Relaxed structures: amorphous La0.8Zr0.2O1.6 on GaN

The learned potential PET-MAD made the insulator by melting and quenching. DFT then relaxed each cell, the stacks only partly.

A periodic stack with two interfaces, and hydrogen caps where the channel is cut (Ga120H18La28N120O65Zr7), relaxed in r2SCAN:
358
Lattice="9.5674 5.5237 0 -9.5674 5.5237 0 0 0 46.642" pbc="T T T"
Ga 3.235 5.543 0.001
Ga 4.734 2.762 0.052
Ga -6.392 5.503 0.073
Ga -3.164 5.472 0.059
Ga 1.589 2.77 0.416
N -0.005 1.81 0.642
N 6.38 7.346 0.566
N 0.003 7.376 0.615
N 3.185 7.39 0.607
N -1.577 10.099 0.571
N 1.554 10.121 0.622
N -4.787 4.577 0.664
N -1.532 4.601 0.67
N 1.637 4.621 0.674
N 4.788 4.593 0.681
N -6.397 7.342 0.721
N -3.259 7.328 0.675
Ga 6.369 7.362 2.546
Ga -1.59 10.123 2.54
Ga -0.026 1.818 2.618
Ga -4.781 4.593 2.593
Ga -1.584 4.603 2.596
Ga 1.6 4.633 2.639
Ga 4.789 4.606 2.602
Ga -3.195 7.36 2.603
Ga 0.003 7.374 2.567
Ga 3.189 7.38 2.561
Ga 1.578 10.122 2.566
Ga -6.36 7.351 2.664
N 0 0 3.237
N -4.784 2.762 3.237
N -1.595 2.762 3.237
N 1.595 2.762 3.237
N 4.784 2.762 3.237
N -6.378 5.524 3.237
N -3.189 5.524 3.237
N 0 5.524 3.237
N 3.189 5.524 3.237
N 6.378 5.524 3.237
N -1.595 8.286 3.237
N 1.595 8.286 3.237
Ga 0 0 5.194
Ga -4.784 2.762 5.194
Ga -1.595 2.762 5.194
Ga 1.595 2.762 5.194
Ga 4.784 2.762 5.194
Ga -6.378 5.524 5.194
Ga -3.189 5.524 5.194
Ga 0 5.524 5.194
Ga 3.189 5.524 5.194
Ga 6.378 5.524 5.194
Ga -1.595 8.286 5.194
Ga 1.595 8.286 5.194
N -3.189 1.841 5.835
N 0 1.841 5.835
N 3.189 1.841 5.835
N -7.973 4.603 5.835
N -4.784 4.603 5.835
N -1.595 4.603 5.835
N 1.595 4.603 5.835
N 4.784 4.603 5.835
N 7.973 4.603 5.835
N -3.189 7.365 5.835
N 0 7.365 5.835
N 3.189 7.365 5.835
Ga -3.189 1.841 7.792
Ga 0 1.841 7.792
Ga 3.189 1.841 7.792
Ga -7.973 4.603 7.792
Ga -4.784 4.603 7.792
Ga -1.595 4.603 7.792
Ga 1.595 4.603 7.792
Ga 4.784 4.603 7.792
Ga 7.973 4.603 7.792
Ga -3.189 7.365 7.792
Ga 0 7.365 7.792
Ga 3.189 7.365 7.792
N 0 0 8.432
N -4.784 2.762 8.432
N -1.595 2.762 8.432
N 1.595 2.762 8.432
N 4.784 2.762 8.432
N -6.378 5.524 8.432
N -3.189 5.524 8.432
N 0 5.524 8.432
N 3.189 5.524 8.432
N 6.378 5.524 8.432
N -1.595 8.286 8.432
N 1.595 8.286 8.432
Ga 0 0 10.389
Ga -4.784 2.762 10.389
Ga -1.595 2.762 10.389
Ga 1.595 2.762 10.389
Ga 4.784 2.762 10.389
Ga -6.378 5.524 10.389
Ga -3.189 5.524 10.389
Ga 0 5.524 10.389
Ga 3.189 5.524 10.389
Ga 6.378 5.524 10.389
Ga -1.595 8.286 10.389
Ga 1.595 8.286 10.389
N -3.189 1.841 11.029
N 0 1.841 11.029
N 3.189 1.841 11.029
N -7.973 4.603 11.029
N -4.784 4.603 11.029
N -1.595 4.603 11.029
N 1.595 4.603 11.029
N 4.784 4.603 11.029
N 7.973 4.603 11.029
N -3.189 7.365 11.029
N 0 7.365 11.029
N 3.189 7.365 11.029
H -3.189 1.841 12.049
H 0 1.841 12.049
H 3.189 1.841 12.049
H -7.973 4.603 12.049
H -1.595 4.603 12.049
H 4.784 4.603 12.049
H -3.189 7.365 12.049
H 0 7.365 12.049
H 3.189 7.365 12.049
H -3.189 1.841 16.009
H 0 1.841 16.009
H 3.189 1.841 16.009
H -7.973 4.603 16.009
H -1.595 4.603 16.009
H 4.784 4.603 16.009
H -3.189 7.365 16.009
H 0 7.365 16.009
H 3.189 7.365 16.009
N -3.189 1.841 17.029
N 0 1.841 17.029
N 3.189 1.841 17.029
N -7.973 4.603 17.029
N -4.784 4.603 17.029
N -1.595 4.603 17.029
N 1.595 4.603 17.029
N 4.784 4.603 17.029
N 7.973 4.603 17.029
N -3.189 7.365 17.029
N 0 7.365 17.029
N 3.189 7.365 17.029
Ga 0 0 17.669
Ga -4.784 2.762 17.669
Ga -1.595 2.762 17.669
Ga 1.595 2.762 17.669
Ga 4.784 2.762 17.669
Ga -6.378 5.524 17.669
Ga -3.189 5.524 17.669
Ga 0 5.524 17.669
Ga 3.189 5.524 17.669
Ga 6.378 5.524 17.669
Ga -1.595 8.286 17.669
Ga 1.595 8.286 17.669
N 0 0 19.626
N -4.784 2.762 19.626
N -1.595 2.762 19.626
N 1.595 2.762 19.626
N 4.784 2.762 19.626
N -6.378 5.524 19.626
N -3.189 5.524 19.626
N 0 5.524 19.626
N 3.189 5.524 19.626
N 6.378 5.524 19.626
N -1.595 8.286 19.626
N 1.595 8.286 19.626
Ga -3.189 1.841 20.266
Ga 0 1.841 20.266
Ga 3.189 1.841 20.266
Ga -7.973 4.603 20.266
Ga -4.784 4.603 20.266
Ga -1.595 4.603 20.266
Ga 1.595 4.603 20.266
Ga 4.784 4.603 20.266
Ga 7.973 4.603 20.266
Ga -3.189 7.365 20.266
Ga 0 7.365 20.266
Ga 3.189 7.365 20.266
N -3.189 1.841 22.223
N 0 1.841 22.223
N 3.189 1.841 22.223
N -7.973 4.603 22.223
N -4.784 4.603 22.223
N -1.595 4.603 22.223
N 1.595 4.603 22.223
N 4.784 4.603 22.223
N 7.973 4.603 22.223
N -3.189 7.365 22.223
N 0 7.365 22.223
N 3.189 7.365 22.223
Ga 0 0 22.863
Ga -4.784 2.762 22.863
Ga -1.595 2.762 22.863
Ga 1.595 2.762 22.863
Ga 4.784 2.762 22.863
Ga -6.378 5.524 22.863
Ga -3.189 5.524 22.863
Ga 0 5.524 22.863
Ga 3.189 5.524 22.863
Ga 6.378 5.524 22.863
Ga -1.595 8.286 22.863
Ga 1.595 8.286 22.863
N 0 0 24.82
N -4.784 2.762 24.82
N -1.595 2.762 24.82
N 1.595 2.762 24.82
N 4.784 2.762 24.82
N -6.378 5.524 24.82
N -3.189 5.524 24.82
N 0 5.524 24.82
N 3.189 5.524 24.82
N 6.378 5.524 24.82
N -1.595 8.286 24.82
N 1.595 8.286 24.82
Ga -7.963 4.644 25.379
Ga 7.95 4.602 25.416
Ga -0.034 7.337 25.373
Ga 3.226 7.344 25.392
Ga -3.182 1.84 25.47
Ga 0.006 1.873 25.492
Ga -4.778 4.617 25.487
Ga -1.609 4.599 25.523
Ga 1.587 4.604 25.498
Ga 4.767 4.592 25.507
Ga -3.187 7.36 25.526
Ga 3.193 1.849 25.555
N 7.914 4.641 27.343
N -0.005 7.342 27.288
N 3.197 7.405 27.338
N -8.008 4.643 27.361
N -4.796 4.639 27.415
N 1.549 4.623 27.418
N 4.696 4.595 27.448
N 6.357 7.362 27.393
N 0.019 1.854 27.497
N -1.627 4.571 27.484
N -6.368 7.347 27.541
N -3.109 7.374 27.491
Ga 1.569 8.299 27.485
Ga 9.504 5.515 27.812
Ga -4.787 2.799 27.987
Ga 6.303 5.507 28.047
Ga -1.633 2.719 28.141
Ga -0.033 5.548 28.096
Ga 3.102 5.584 28.102
Ga -1.49 8.357 28.056
Ga 1.63 2.822 28.243
Ga -6.391 5.49 28.178
Ga -3.207 5.52 28.2
Ga -4.72 8.27 28.204
O -0.726 8.759 29.667
O 6.216 5.524 29.839
O 4.769 8.265 29.829
O -6.601 4.871 29.888
O -0.292 5.905 29.866
O 2.821 6.003 29.858
O -1.711 2.485 29.98
O 1.625 3.176 30.02
O -3.469 5.475 30.025
O -4.443 8.318 29.994
La 1.623 8.027 30.606
Zr 6.082 7.219 30.887
La 3.763 4.226 31.133
La -0.32 4.066 31.217
Zr -4.978 4.563 31.176
La -2.072 7.501 31.214
O 4.987 6.136 32.175
O 0.156 7.85 32.154
O -3.625 3.281 32.288
O 3.055 8.839 32.308
O -1.537 5.616 32.597
O -5.15 5.805 32.675
O 1.25 4.452 32.91
O 3.982 3.617 33.387
O -2.972 8.024 33.531
La -7.144 4.895 34.013
La 4.464 7.362 33.99
La -3.213 5.633 34.07
La 0.437 6.655 34.056
Zr 2.25 3.651 34.452
O 1.826 1.653 34.713
Zr 5.534 3.729 34.732
O 2.669 5.994 34.873
O -5.204 4.126 35.044
O 5.946 5.658 35.051
O 0.853 8.941 35.062
O -1.347 6.255 35.514
O 3.807 3.553 35.987
O 1.011 3.973 36.123
O -3.248 8.514 36.535
La -0.685 8.74 36.764
O -2.599 3.104 36.928
La 1.358 1.743 37.059
La 6.66 6.356 37.236
La -0.875 4.873 37.27
La 2.803 5.632 37.262
La -4.662 4.144 37.354
O 8.968 5.554 37.392
O -5.915 6.408 37.642
O 0.626 6.977 37.7
O 4.325 7.385 37.686
Zr 4.629 2.768 37.826
O 2.648 3.324 38.425
O -2.877 5.453 38.434
O 5.047 4.751 38.474
O -0.108 2.535 38.897
O -1.263 8.864 39.467
O 1.684 9.99 39.509
O -4.381 7.723 39.735
O -4.665 3.77 39.838
O -0.465 5.173 39.842
O 6.825 6.654 39.751
La -0.218 0.31 39.876
La 0.947 7.801 39.916
La -2.169 3.446 40.019
O 2.423 5.983 39.971
La -6.01 5.708 40.17
La -2.215 6.736 40.196
La 4.387 7.142 40.228
La 1.438 3.784 40.312
La 6.257 4.327 40.505
O 1.622 1.444 41.142
O 8.268 5.102 41.915
O -2.914 5.381 41.929
O -1.007 2.853 41.997
O -0.092 7.129 42.121
O 2.884 8.181 42.103
O 5.126 5.829 42.193
O -6.033 5.526 42.502
O -3.644 8.677 42.545
O 2.669 3.882 42.717
La 1.919 6.261 43.187
La 1.818 1.612 43.339
La 7.356 6.746 43.308
La -1.269 4.715 43.469
La -0.684 8.988 43.474
Zr 4.656 4.425 43.627
La -4.129 6.635 43.59
Zr -6.28 3.814 43.713
O -0.015 0.124 44.608
O -4.856 2.907 44.69
O 1.654 8.442 44.67
O -1.348 2.768 44.816
O 6.276 5.202 44.767
O 0.418 5.534 44.835
O 3.439 5.614 44.838
O 4.319 2.778 44.894
O -3.038 5.208 44.912
O -6.454 5.583 44.899
O -1.931 7.858 44.858
Ga -4.775 2.768 46.544
Ga 0.004 11.044 46.469
Ga -1.579 2.78 46.612
Ga 0.045 5.54 46.621
Ga 6.37 5.465 46.596
Ga -1.668 8.208 46.626
Ga 1.586 8.297 46.574
